Relaxed structures from a DFT study of the intrinsic stacking fault on (111) in a random zinc-blende Zn0.833Be0.167Se alloy

They can include metastable forms and reference structures, such as a clean host or a free molecule. Learned potentials proposed many of the starting structures, and made any amorphous part.

The alloy (Be12Se72Zn60), relaxed in r2SCAN:
144
Lattice="11.8405 -6.8361 0 0 13.6722 0 -1.9734 1.1394 19.3607" pbc="T T T"
Zn 1.966 -1.122 0.408
Zn 5.993 -1.138 0.436
Zn 7.891 2.231 0.422
Zn 3.933 2.345 0.359
Zn 0.005 2.39 0.415
Be 1.919 5.66 0.387
Zn 5.882 5.667 0.366
Zn 9.855 5.712 0.408
Zn -0.029 9.039 0.421
Zn 3.92 9.067 0.432
Zn 7.934 -4.52 0.456
Be 9.877 -1.176 0.469
Se 1.949 5.693 2.662
Se 9.728 -1.225 2.785
Se 1.982 -1.115 2.847
Se 3.944 2.314 2.811
Se 5.967 5.675 2.817
Se 9.883 5.673 2.843
Se 8.04 -4.511 2.906
Se 6.043 -1.08 2.887
Se 7.87 2.102 2.88
Se -0.115 2.403 2.88
Se -0.035 9.087 2.863
Se 3.984 9.096 2.875
Zn 5.987 -3.404 3.648
Be 9.855 -3.373 3.608
Zn 3.988 0.022 3.64
Be 7.905 -0.049 3.608
Zn 1.963 3.461 3.649
Zn -0.072 6.751 3.577
Zn 3.938 6.762 3.642
Zn 1.967 10.244 3.647
Zn -0.006 0.069 3.652
Zn 5.945 3.398 3.714
Zn 9.804 3.38 3.677
Zn 7.931 6.841 3.696
Se 9.892 -3.416 5.879
Se 7.867 0.003 5.884
Se -0.021 6.813 6.029
Se 0.042 0.042 6.091
Se 3.954 0.017 6.078
Se 2.152 3.507 6.095
Se 9.699 3.499 6.117
Se 3.946 6.647 6.111
Se 7.923 6.705 6.142
Se 1.931 10.226 6.08
Se 5.911 10.191 6.074
Se 5.939 3.558 6.171
Zn 7.915 -2.281 6.784
Zn 9.82 1.15 6.808
Zn 0.036 4.513 6.845
Zn 9.876 -5.666 6.881
Zn 2.012 1.215 6.941
Zn 5.935 1.195 6.869
Be 4.008 4.528 6.904
Be 7.859 4.575 6.881
Zn 1.99 7.915 6.868
Zn 5.915 7.884 6.877
Zn -0.066 11.404 6.88
Zn 3.933 11.38 6.866
Se 7.913 4.577 9.132
Se 7.88 -2.275 9.236
Se 3.979 4.412 9.194
Se 10.017 -5.574 9.341
Se 9.833 1.117 9.251
Se 5.766 1.192 9.331
Se 0.009 4.406 9.297
Se 1.987 7.933 9.31
Se 5.948 7.964 9.31
Se -0.014 11.419 9.316
Se 3.912 11.396 9.297
Se 1.976 1.302 9.396
Zn 7.836 2.303 10.044
Zn 2.008 5.603 10.046
Zn 9.888 -1.183 10.056
Zn 1.962 -1.055 10.097
Zn 5.901 -1.136 10.107
Be 0.048 2.306 10.103
Be 3.913 2.305 10.06
Zn 5.926 5.65 10.069
Zn 9.838 5.766 10.087
Zn -0.016 9.101 10.091
Zn 7.934 -4.546 10.164
Zn 3.967 9.11 10.152
Se 3.949 2.296 12.341
Se 0.001 2.311 12.369
Se 9.872 -1.159 12.485
Se 7.864 2.281 12.487
Se 2.032 5.72 12.486
Se 6.055 5.766 12.527
Se 9.702 5.794 12.542
Se -0.004 9.127 12.533
Se 1.946 12.542 12.526
Se 5.931 -1.319 12.551
Se 7.797 9.061 12.63
Se 4.09 9.174 12.602
Zn 9.858 -3.445 13.331
Zn -0.062 0.038 13.269
Zn 3.979 0.003 13.263
Zn 7.875 -0.027 13.273
Zn 1.981 3.427 13.319
Zn 5.885 3.452 13.306
Zn 9.831 3.457 13.327
Zn 0.013 6.815 13.326
Be 7.866 6.877 13.309
Zn 2.016 10.246 13.335
Be 5.955 10.217 13.337
Zn 4.022 6.843 13.353
Se 5.962 -3.419 15.597
Se 7.912 6.854 15.571
Se 0.014 0.024 15.711
Se 3.941 0.03 15.711
Se 7.882 0.035 15.702
Se 10.035 -3.321 15.784
Se 9.833 3.38 15.767
Se 5.736 3.484 15.757
Se 1.962 3.572 15.802
Se -0.017 6.695 15.772
Se 3.942 6.688 15.798
Se 1.978 10.191 15.769
Zn 9.87 -5.654 16.512
Zn 3.978 -2.286 16.512
Zn 7.936 -2.253 16.522
Zn 1.977 1.224 16.538
Be 3.899 4.556 16.535
Zn 7.817 4.577 16.495
Zn 5.926 7.961 16.478
Zn -0.009 11.393 16.538
Zn 9.872 1.074 16.631
Zn 5.915 1.17 16.569
Be 0.043 4.598 16.56
Zn 1.951 7.88 16.586
Se 3.974 4.53 18.809
Se 7.884 4.554 18.946
Se -0.001 4.7 18.862
Se 5.9 8.011 18.931
Se 9.853 -5.625 18.961
Se 7.884 -2.125 18.983
Se 6.093 1.053 19.011
Se 2.009 1.154 18.979
Se 1.804 7.881 19.03
Se -0.03 11.379 18.979
Se 3.94 11.371 18.97
Se 9.841 0.971 19.096

The alloy (Be12Se72Zn60), relaxed in r2SCAN:
144
Lattice="11.8405 -6.8361 0 0 13.6722 0 0 -2.2787 19.3581" pbc="T T T"
Be 3.895 2.285 0.34
Zn 7.972 -4.551 0.435
Zn 5.916 -1.096 0.423
Be 0.023 2.253 0.416
Zn 7.824 2.303 0.38
Zn 11.832 2.302 0.409
Zn 1.962 5.579 0.398
Zn 5.902 5.621 0.387
Zn 3.964 9.139 0.41
Zn 9.898 -1.212 0.46
Zn 1.952 -1.025 0.464
Zn 9.895 5.748 0.46
Se 3.927 2.314 2.628
Se 11.716 -4.633 2.754
Se 7.924 2.277 2.829
Se 1.945 5.663 2.844
Se 5.965 5.675 2.839
Se 0.012 9.096 2.848
Se 3.962 9.14 2.849
Se 8.023 -4.494 2.884
Se 9.855 -1.322 2.909
Se 5.914 -1.115 2.862
Se 1.852 -1.01 2.915
Se 10.014 5.753 2.909
Be 11.825 -6.777 3.61
Be 9.892 -3.472 3.61
Zn 3.933 0.078 3.635
Zn 1.904 3.339 3.574
Zn 3.949 6.818 3.626
Zn 7.956 6.853 3.64
Zn 5.966 -3.41 3.665
Zn 7.923 -0.012 3.713
Zn 11.794 -0.037 3.676
Zn 5.9 3.364 3.654
Zn 9.9 3.431 3.698
Zn 1.97 10.318 3.659
Se 9.844 -3.42 5.887
Se 0.019 0.011 5.881
Se 1.951 3.398 6.026
Se 5.932 -3.407 6.096
Se 4.122 0.102 6.089
Se 11.678 0.081 6.117
Se 5.915 3.234 6.116
Se 9.897 3.287 6.145
Se 3.908 6.806 6.065
Se 7.881 6.772 6.068
Se 2.019 10.294 6.096
Se 7.915 0.144 6.173
Zn 9.881 -5.699 6.791
Zn 11.793 -2.267 6.81
Zn 2.006 1.1 6.847
Zn 3.988 -2.194 6.931
Zn 7.914 -2.22 6.87
Be 5.98 1.113 6.904
Be 9.835 1.155 6.883
Zn 3.957 4.502 6.871
Zn 7.888 4.468 6.875
Zn 1.914 7.981 6.881
Zn 5.904 7.954 6.873
Zn 0.009 11.428 6.873
Se 9.887 1.156 9.136
Se 9.85 -5.69 9.242
Se 5.951 0.997 9.194
Se 11.803 -2.297 9.255
Se 7.74 -2.224 9.335
Se 1.978 0.992 9.298
Se 3.957 4.518 9.312
Se 7.917 4.547 9.308
Se 1.959 7.995 9.318
Se 5.884 7.976 9.303
Se 0.149 11.52 9.332
Se 3.951 -2.112 9.388
Zn 3.979 2.188 10.045
Zn 7.87 -4.552 10.113
Be 2.022 -1.113 10.091
Be 5.887 -1.111 10.058
Zn 9.806 -1.117 10.061
Zn 0.018 2.241 10.062
Zn 7.9 2.232 10.066
Zn 11.813 2.352 10.078
Zn 1.955 5.677 10.105
Zn 3.931 9.203 10.089
Zn 5.938 5.689 10.159
Zn 9.904 5.708 10.157
Se 5.926 -1.124 12.338
Se 1.978 -1.115 12.351
Se 9.831 -1.146 12.507
Se 0.002 2.264 12.493
Se 4.007 2.3 12.486
Se 8.034 2.345 12.525
Se 11.677 2.381 12.532
Se 1.966 5.691 12.548
Se 3.911 9.121 12.518
Se 7.895 -4.742 12.558
Se 9.767 5.639 12.622
Se 6.061 5.748 12.608
Zn 11.834 -6.87 13.294
Zn 9.838 -3.458 13.3
Zn 5.939 -3.417 13.258
Zn 3.953 0.004 13.3
Zn 7.854 0.038 13.319
Zn 11.805 0.048 13.313
Be 9.843 3.461 13.305
Zn 3.983 6.827 13.33
Be 7.925 6.791 13.339
Zn 1.91 10.294 13.273
Zn 1.991 3.375 13.361
Zn 6.001 3.413 13.356
Se 9.89 3.443 15.569
Se 7.936 6.82 15.601
Se 5.886 -3.386 15.704
Se 9.838 -3.415 15.733
Se 11.806 -0.011 15.748
Se 0.184 0.074 15.738
Se 1.981 10.289 15.717
Se 3.926 0.139 15.78
Se 7.695 0.081 15.775
Se 1.97 3.234 15.815
Se 5.922 3.251 15.801
Se 3.944 6.782 15.763
Zn 9.94 -5.728 16.518
Zn 7.859 -2.241 16.543
Zn 9.788 1.173 16.496
Zn 0.01 4.511 16.549
Zn 7.901 4.527 16.492
Zn 1.965 7.992 16.545
Zn 5.955 7.969 16.496
Zn -0.001 11.446 16.526
Zn 3.935 -2.185 16.562
Be 2.012 1.101 16.589
Be 5.826 1.123 16.558
Zn 3.945 4.468 16.561
Se 5.975 -5.678 18.949
Se 1.959 0.974 18.921
Se 5.75 1.051 18.851
Se 9.836 1.187 18.947
Se 7.884 4.546 18.949
Se 11.824 -8.962 18.982
Se 10.041 -5.789 18.977
Se 7.936 -2.293 18.979
Se 3.945 -2.133 19.013
Se 0.009 4.545 18.986
Se 3.923 4.542 18.993
Se 1.977 8.06 18.989

The alloy (Be12Se72Zn60), relaxed in r2SCAN:
144
Lattice="11.8405 -6.8361 0 0 13.6722 0 1.9734 1.1394 19.3592" pbc="T T T"
Zn 5.925 -1.134 0.411
Zn 9.942 -1.143 0.435
Zn 0.057 2.326 0.409
Zn 7.856 2.343 0.385
Zn 3.928 2.405 0.402
Be 1.987 5.641 0.437
Be 5.869 5.663 0.366
Zn 9.807 5.696 0.415
Zn 3.941 9.039 0.421
Zn 7.862 9.053 0.432
Zn 1.962 12.55 0.409
Zn 11.857 2.216 0.458
Se 5.906 5.696 2.647
Se 5.93 -1.122 2.849
Se 7.88 2.307 2.833
Se 1.838 5.598 2.764
Se 1.988 12.509 2.846
Se 11.995 -4.505 2.872
Se 9.991 -1.082 2.886
Se 11.824 2.093 2.908
Se 3.825 2.408 2.867
Se 9.908 5.685 2.853
Se 3.921 9.084 2.863
Se 7.931 9.092 2.872
Zn 9.943 -3.409 3.634
Be 11.857 -0.061 3.611
Zn 7.934 0.013 3.648
Zn 3.942 0.072 3.643
Be 1.959 3.462 3.601
Zn 5.901 3.467 3.648
Zn 3.877 6.743 3.562
Zn 9.89 3.393 3.718
Zn 7.876 6.768 3.659
Zn 11.884 6.855 3.695
Zn 1.922 10.215 3.682
Zn 5.918 10.241 3.654
Se 11.817 -0.006 5.888
Se 1.995 3.418 5.872
Se 3.923 6.811 6.019
Se 9.861 -3.486 6.064
Se 3.993 0.046 6.084
Se 7.905 0.013 6.085
Se 6.094 3.509 6.095
Se 7.889 6.647 6.121
Se 11.874 6.707 6.143
Se 5.882 10.226 6.085
Se 1.81 10.334 6.121
Se 9.888 3.555 6.175
Zn 11.861 -2.287 6.788
Zn 3.977 4.513 6.843
Zn 1.927 7.984 6.808
Zn 7.887 -2.297 6.868
Zn 1.986 1.171 6.879
Zn 5.961 1.215 6.94
Zn 9.885 1.192 6.873
Be 7.954 4.524 6.904
Be 11.807 4.573 6.881
Zn 5.929 7.913 6.868
Zn 9.864 7.883 6.876
Zn 3.884 11.408 6.878
Se 11.859 4.574 9.134
Se 11.824 -2.276 9.24
Se 7.925 4.409 9.192
Se 7.861 -2.275 9.299
Se 9.712 1.189 9.337
Se 2.123 1.265 9.339
Se 3.948 4.407 9.295
Se 5.929 7.933 9.307
Se 1.935 7.954 9.253
Se 9.893 7.964 9.309
Se 3.93 11.422 9.314
Se 5.922 1.301 9.397
Zn 5.952 5.6 10.033
Zn 5.908 -1.057 10.097
Zn 9.848 -1.137 10.12
Be 3.996 2.307 10.103
Be 7.859 2.305 10.063
Zn 11.778 2.3 10.056
Zn 9.873 5.649 10.064
Zn 1.989 5.656 10.065
Zn 3.928 9.103 10.085
Zn 7.91 9.11 10.147
Zn 1.942 12.607 10.084
Zn 11.879 -4.547 10.165
Se 7.899 2.297 12.344
Se 3.954 2.312 12.369
Se 5.891 -1.138 12.527
Se 11.803 2.278 12.502
Se 1.976 5.683 12.495
Se 5.984 5.715 12.47
Se 10.005 5.768 12.522
Se 3.941 9.128 12.525
Se 1.806 12.641 12.538
Se 11.745 -4.61 12.631
Se 9.881 -1.32 12.566
Se 8.035 9.177 12.595
Be 9.899 -3.463 13.341
Zn 3.888 0.039 13.268
Zn 7.921 0.002 13.259
Zn 11.821 -0.027 13.311
Zn 1.97 3.391 13.326
Zn 5.934 3.43 13.324
Zn 9.827 3.463 13.319
Zn 3.973 6.814 13.311
Zn 7.967 6.846 13.33
Be 11.808 6.883 13.312
Zn 5.959 10.237 13.342
Zn 1.936 10.303 13.306
Se 9.9 -3.439 15.601
Se 11.844 6.863 15.577
Se 3.962 0.025 15.709
Se 7.872 0.032 15.703
Se 11.827 0.03 15.747
Se 1.94 10.233 15.74
Se 2.155 3.51 15.775
Se 9.67 3.514 15.774
Se 5.918 3.584 15.81
Se 3.961 6.693 15.754
Se 7.877 6.697 15.771
Se 5.916 10.175 15.779
Zn 7.917 -2.288 16.493
Zn 11.886 -2.289 16.515
Zn 1.974 1.178 16.505
Zn 5.916 1.238 16.542
Zn 11.773 4.583 16.493
Zn 9.846 7.942 16.508
Zn 3.935 11.395 16.537
Zn 9.835 1.193 16.552
Be 3.998 4.604 16.552
Be 7.833 4.603 16.561
Zn 2.02 7.927 16.567
Zn 5.911 7.87 16.635
Se 7.88 -2.297 18.945
Se 11.869 4.543 18.943
Se 3.943 4.711 18.852
Se 7.879 4.7 18.861
Se 11.819 -2.309 18.968
Se 1.934 1.162 18.951
Se 5.92 1.215 18.985
Se 9.906 1.159 18.988
Se 2.15 7.883 19.013
Se 9.702 7.887 18.971
Se 3.949 11.381 18.978
Se 5.895 7.806 19.097

The alloy (Be12Se72Zn60), relaxed in r2SCAN:
144
Lattice="11.8405 -6.8361 0 0 13.6722 0 0 -2.2787 19.3611" pbc="T T T"
Be 3.889 4.529 0.344
Zn 3.963 -2.293 0.393
Zn 7.973 -2.288 0.447
Zn 9.87 1.115 0.382
Zn 1.939 1.215 0.397
Zn 5.88 1.204 0.36
Be 0.022 4.534 0.393
Zn 7.811 4.55 0.366
Zn 11.823 4.574 0.445
Zn 1.96 7.89 0.434
Zn 5.924 7.934 0.384
Zn 9.923 -5.648 0.469
Se 3.913 4.491 2.64
Se 11.726 -2.351 2.708
Se 3.984 -2.28 2.835
Se 5.934 1.108 2.8
Se 9.861 1.175 2.817
Se 7.874 4.555 2.823
Se 5.941 7.961 2.824
Se 10.005 -5.617 2.928
Se 8.056 -2.355 2.9
Se 1.858 1.057 2.861
Se 11.819 4.738 2.896
Se 1.936 7.98 2.871
Be 11.839 -6.789 3.639
Be 9.918 -3.433 3.604
Zn 11.787 -0.06 3.631
Zn 1.912 3.396 3.574
Zn 3.94 6.77 3.581
Zn 7.962 6.86 3.624
Zn 5.976 -3.422 3.658
Zn 3.937 0.014 3.663
Zn 7.924 -0.013 3.701
Zn 5.886 3.386 3.652
Zn 9.882 3.452 3.688
Zn 1.956 10.311 3.659
Se 9.849 -3.395 5.893
Se 0.033 -0.007 5.908
Se 1.956 3.43 6.031
Se 3.92 6.787 6.032
Se 5.932 -3.407 6.095
Se 4.124 0.085 6.112
Se 11.674 0.067 6.086
Se 5.922 3.248 6.121
Se 9.903 3.286 6.14
Se 7.902 6.777 6.06
Se 2.02 10.284 6.1
Se 7.908 0.146 6.164
Zn 9.897 -5.684 6.789
Zn 11.796 -2.257 6.835
Zn 2.014 1.117 6.843
Zn 7.91 -2.214 6.877
Be 5.98 1.117 6.902
Be 9.835 1.15 6.866
Zn 3.97 4.507 6.891
Zn 7.901 4.476 6.879
Zn 5.911 7.946 6.852
Zn 1.918 7.958 6.852
Zn 0.015 11.413 6.897
Zn 3.986 -2.208 6.951
Se 9.89 1.153 9.12
Se 9.856 -5.688 9.24
Se 5.952 0.998 9.192
Se 11.803 -2.295 9.273
Se 7.737 -2.222 9.339
Se 1.982 0.996 9.299
Se 3.962 4.519 9.326
Se 7.926 4.55 9.312
Se 1.962 7.988 9.293
Se 5.887 7.972 9.285
Se 0.154 11.514 9.35
Se 3.95 -2.118 9.404
Zn 7.87 -4.554 10.104
Be 2.025 -1.109 10.102
Be 5.885 -1.107 10.064
Zn 9.802 -1.111 10.064
Zn 0.021 2.238 10.071
Zn 3.983 2.186 10.051
Zn 7.905 2.23 10.057
Zn 11.818 2.339 10.072
Zn 1.959 5.684 10.106
Zn 3.933 9.189 10.082
Zn 5.946 5.694 10.159
Zn 9.911 5.712 10.164
Se 5.919 -1.116 12.346
Se 1.978 -1.109 12.368
Se 7.9 -4.737 12.548
Se 9.822 -1.134 12.509
Se 0.001 2.265 12.501
Se 4.01 2.304 12.492
Se 8.031 2.348 12.515
Se 11.675 2.371 12.525
Se 1.968 5.705 12.548
Se 3.914 9.111 12.51
Se 9.776 5.646 12.628
Se 6.067 5.759 12.609
Zn 5.94 -3.417 13.241
Zn 9.837 -3.446 13.294
Zn -0.001 -0.026 13.329
Zn 3.949 0.013 13.327
Zn 7.844 0.048 13.33
Zn 11.8 0.041 13.325
Zn 1.992 3.39 13.342
Zn 6.004 3.426 13.349
Be 9.841 3.457 13.292
Zn 3.989 6.824 13.349
Be 7.934 6.799 13.338
Zn 1.911 10.283 13.254
Se 9.882 3.429 15.549
Se 7.946 6.834 15.599
Se 5.883 -3.39 15.684
Se 9.83 -3.393 15.726
Se 1.98 10.26 15.694
Se 11.8 -0.034 15.764
Se 0.186 0.084 15.781
Se 7.679 0.096 15.788
Se 3.919 0.158 15.814
Se 1.972 3.265 15.79
Se 5.93 3.278 15.793
Se 3.949 6.771 15.786
Zn 9.934 -5.698 16.519
Zn 3.925 -2.194 16.52
Zn 7.842 -2.233 16.529
Zn 9.788 1.164 16.493
Zn 7.915 4.543 16.481
Zn 11.838 4.583 16.48
Zn 1.956 7.97 16.549
Zn 5.96 7.974 16.494
Be 2.011 1.169 16.6
Be 5.823 1.168 16.566
Zn 0.01 4.49 16.578
Zn 3.947 4.458 16.587
Se 5.748 1.22 18.849
Se 9.839 1.143 18.938
Se 1.959 1.268 18.922
Se 7.954 4.586 18.931
Se 11.837 4.561 18.916
Se 5.975 7.964 18.941
Se 10.024 -5.633 18.975
Se 11.83 -2.447 19.024
Se 3.906 -2.267 18.952
Se 7.86 -2.276 18.958
Se 3.944 4.398 19.028
Se 1.957 7.925 18.989

The alloy (Be12Se72Zn60), relaxed in r2SCAN:
144
Lattice="11.8405 -6.8361 0 0 13.6722 0 1.9734 1.1394 19.3589" pbc="T T T"
Zn 7.817 4.55 0.337
Zn 9.905 -5.666 0.422
Zn 7.958 -2.278 0.402
Zn 9.901 1.104 0.447
Zn 5.882 1.214 0.375
Zn 1.957 1.253 0.391
Be 3.875 4.528 0.362
Zn 11.829 4.545 0.384
Be 0.087 4.572 0.412
Zn 5.925 7.923 0.408
Zn 3.954 11.373 0.409
Zn 1.951 7.881 0.462
Se 11.987 -2.206 2.747
Se 3.833 4.454 2.682
Se 7.917 -2.292 2.838
Se 5.948 1.152 2.817
Se 7.894 4.514 2.785
Se 11.825 4.588 2.819
Se 10.021 1.065 2.899
Se 1.949 1.32 2.852
Se 1.844 7.905 2.909
Se 5.892 7.923 2.852
Se 9.861 7.973 2.862
Se 3.911 11.401 2.855
Be 1.972 3.469 3.54
Zn 9.975 -3.374 3.591
Zn 7.939 0.005 3.646
Be 11.864 -0.047 3.61
Zn 3.924 0.063 3.633
Zn 5.881 3.442 3.637
Zn 3.882 6.739 3.607
Zn 5.911 10.236 3.648
Zn 9.884 3.401 3.705
Zn 7.889 6.777 3.694
Zn 11.87 6.868 3.687
Zn 1.918 10.236 3.68
Se 2.005 3.423 5.837
Se 11.797 -0.006 5.896
Se 9.881 -3.471 6.035
Se 3.986 0.035 6.08
Se 7.892 0.016 6.086
Se 6.084 3.508 6.091
Se 11.884 6.706 6.138
Se 3.923 6.817 6.061
Se 5.889 10.221 6.084
Se 1.806 10.328 6.124
Se 9.879 3.561 6.168
Se 7.908 6.657 6.152
Zn 11.877 -2.287 6.787
Zn 1.911 7.979 6.822
Zn 7.9 -2.298 6.857
Zn 1.99 1.181 6.869
Zn 5.947 1.216 6.94
Zn 9.87 1.197 6.876
Zn 3.972 4.509 6.851
Be 7.95 4.527 6.907
Be 11.805 4.573 6.879
Zn 5.94 7.916 6.889
Zn 9.887 7.904 6.875
Zn 3.885 11.398 6.88
Se 11.856 4.575 9.13
Se 11.832 -2.276 9.237
Se 7.92 4.409 9.195
Se 7.867 -2.279 9.29
Se 9.708 1.194 9.338
Se 2.126 1.266 9.331
Se 3.949 4.406 9.302
Se 5.935 7.937 9.328
Se 1.93 7.957 9.266
Se 9.902 7.972 9.309
Se 3.933 11.417 9.314
Se 5.92 1.301 9.396
Zn 5.951 5.602 10.046
Zn 5.913 -1.06 10.086
Zn 9.85 -1.136 10.106
Be 3.994 2.304 10.103
Be 7.854 2.305 10.065
Zn 11.773 2.305 10.064
Zn 1.991 5.657 10.071
Zn 9.87 5.653 10.058
Zn 3.928 9.101 10.097
Zn 1.944 12.605 10.071
Zn 11.887 -4.544 10.168
Zn 7.921 9.113 10.159
Se 7.889 2.296 12.346
Se 3.948 2.304 12.368
Se 5.892 -1.143 12.516
Se 11.793 2.281 12.509
Se 1.973 5.682 12.502
Se 5.98 5.716 12.486
Se 10.002 5.768 12.516
Se 3.94 9.123 12.538
Se 1.806 12.629 12.524
Se 11.75 -4.611 12.632
Se 9.876 -1.32 12.55
Se 8.045 9.177 12.609
Be 9.912 -3.451 13.343
Zn 3.886 0.026 13.257
Zn 7.917 -0.001 13.254
Zn 11.811 -0.03 13.3
Zn 1.971 3.391 13.332
Zn 5.921 3.426 13.324
Zn 9.813 3.466 13.323
Zn 3.966 6.81 13.333
Zn 7.97 6.842 13.344
Be 11.815 6.875 13.297
Zn 5.963 10.237 13.339
Zn 1.932 10.297 13.314
Se 9.931 -3.41 15.607
Se 11.86 6.847 15.555
Se 3.96 0.004 15.698
Se 7.867 0.03 15.698
Se 11.802 0.026 15.732
Se 2.16 3.504 15.784
Se 9.645 3.519 15.781
Se 5.893 3.573 15.81
Se 3.949 6.691 15.779
Se 7.893 6.696 15.788
Se 1.936 10.225 15.751
Se 5.929 10.181 15.776
Zn 7.931 -2.286 16.493
Zn 1.98 1.167 16.489
Zn 5.903 1.222 16.53
Zn 9.823 1.201 16.542
Zn 11.758 4.572 16.484
Zn 9.88 7.962 16.457
Zn 3.941 11.378 16.537
Zn 11.922 -2.27 16.554
Be 3.988 4.595 16.581
Be 7.789 4.589 16.566
Zn 1.985 7.916 16.56
Zn 5.918 7.877 16.602
Se 7.936 -2.303 18.941
Se 1.992 1.144 18.928
Se 11.808 4.533 18.928
Se 7.712 4.644 18.853
Se 3.945 4.704 18.892
Se 9.909 7.999 18.9
Se 12.027 -2.198 19.018
Se 5.885 1.15 18.964
Se 9.85 1.17 18.972
Se 1.97 7.817 19.003
Se 5.913 7.815 19.049
Se 3.947 11.32 18.974

The alloy (Be12Se72Zn60), relaxed in r2SCAN:
144
Lattice="11.8405 -6.8361 0 0 13.6722 0 -1.9734 1.1394 19.3585" pbc="T T T"
Be 3.902 4.535 0.328
Zn 7.808 4.556 0.333
Zn 9.895 -5.634 0.439
Zn 9.849 1.097 0.446
Zn 1.966 1.235 0.357
Zn 5.904 1.201 0.427
Be 0.03 4.536 0.391
Zn 1.974 7.879 0.437
Zn 5.926 7.926 0.408
Zn -0.019 11.378 0.416
Zn 3.966 11.374 0.391
Zn 7.974 -2.264 0.47
Se 3.958 4.5 2.617
Se -0.095 4.461 2.706
Se 3.971 -2.291 2.832
Se 2 1.145 2.805
Se 7.868 4.59 2.78
Se 9.848 -5.519 2.887
Se 8.038 -2.196 2.931
Se 6.071 1.078 2.884
Se 9.739 1.073 2.901
Se 1.945 7.923 2.874
Se 5.92 7.972 2.853
Se -0.046 11.402 2.859
Zn 5.996 -3.39 3.637
Be 9.89 -3.368 3.596
Zn 3.995 0.01 3.635
Be 7.915 -0.017 3.649
Zn -0.016 0.06 3.646
Zn 1.975 3.448 3.597
Zn -0.066 6.746 3.622
Zn 3.951 6.739 3.64
Zn 1.964 10.244 3.647
Zn 5.919 3.416 3.665
Zn 9.797 3.402 3.667
Zn 7.92 6.856 3.685
Se 9.914 -3.418 5.877
Se 7.847 0.015 5.924
Se 0.047 0.034 6.089
Se 3.949 0.016 6.078
Se 2.155 3.512 6.059
Se 9.696 3.497 6.113
Se 5.926 3.569 6.136
Se 3.962 6.645 6.112
Se 7.937 6.704 6.136
Se -0.028 6.82 6.072
Se 1.94 10.222 6.084
Se 5.925 10.194 6.07
Zn 7.931 -2.281 6.79
Zn 9.808 1.157 6.836
Zn 9.888 -5.668 6.883
Zn 2.01 1.224 6.929
Zn 5.914 1.215 6.876
Zn 0.05 4.509 6.854
Be 4.006 4.529 6.893
Be 7.854 4.573 6.868
Zn 2.002 7.912 6.874
Zn 5.931 7.886 6.873
Zn -0.064 11.395 6.879
Zn 3.944 11.38 6.867
Se 7.906 4.573 9.122
Se 7.887 -2.275 9.241
Se 3.973 4.411 9.184
Se 10.019 -5.576 9.341
Se 9.828 1.124 9.277
Se 5.759 1.201 9.337
Se 0.01 4.404 9.304
Se 1.992 7.935 9.316
Se 5.951 7.967 9.307
Se -0.017 11.414 9.314
Se 3.916 11.397 9.297
Se 1.974 1.304 9.388
Zn 2.009 5.604 10.048
Zn 9.89 -1.181 10.07
Zn 1.959 -1.056 10.084
Zn 5.904 -1.132 10.102
Be 0.05 2.303 10.104
Be 3.906 2.31 10.062
Zn 7.826 2.308 10.062
Zn 5.922 5.649 10.056
Zn 9.834 5.762 10.076
Zn -0.011 9.099 10.102
Zn 7.937 -4.547 10.165
Zn 3.972 9.112 10.155
Se 3.943 2.299 12.343
Se 0.003 2.303 12.369
Se 5.933 -1.318 12.546
Se 9.871 -1.158 12.501
Se 7.85 2.283 12.507
Se 2.034 5.719 12.488
Se 6.057 5.765 12.513
Se 9.702 5.789 12.53
Se -0.001 9.123 12.544
Se 1.941 12.532 12.513
Se 7.804 9.059 12.63
Se 4.096 9.175 12.604
Zn 3.97 -0.002 13.241
Zn 9.866 -3.449 13.333
Zn 7.87 -0.027 13.293
Zn 1.975 3.428 13.323
Zn 5.869 3.465 13.321
Zn 9.829 3.457 13.322
Zn 0.018 6.81 13.34
Zn 4.028 6.841 13.343
Be 7.868 6.872 13.298
Zn 2.021 10.243 13.344
Be 5.962 10.219 13.333
Zn -0.063 13.7 13.266
Se 5.974 -3.415 15.593
Se 7.91 6.843 15.557
Se 0.008 0.013 15.708
Se 3.914 0.023 15.683
Se 7.859 0.033 15.725
Se 10.05 -3.335 15.786
Se 9.828 3.386 15.762
Se 5.702 3.514 15.778
Se 1.942 3.575 15.809
Se -0.008 6.693 15.788
Se 3.951 6.69 15.786
Se 1.985 10.192 15.782
Zn 9.861 -5.67 16.503
Zn 3.993 -2.282 16.507
Zn 7.959 -2.271 16.517
Zn 1.965 1.226 16.526
Zn 5.868 1.19 16.522
Zn 7.811 4.57 16.493
Zn 5.934 7.962 16.46
Zn -0.01 11.386 16.54
Zn 9.872 1.081 16.594
Be 0.036 4.596 16.59
Be 3.847 4.577 16.562
Zn 1.975 7.88 16.577
Se 3.776 4.621 18.847
Se 9.864 -5.693 18.944
Se 5.884 1.149 18.949
Se 7.856 4.531 18.939
Se -0.008 4.703 18.901
Se 5.969 8.005 18.904
Se 4.015 -2.295 18.958
Se 8.046 -2.196 18.972
Se 9.847 0.981 19.044
Se 1.964 1.153 18.959
Se 1.981 7.818 19.016
Se -0.004 11.331 18.978
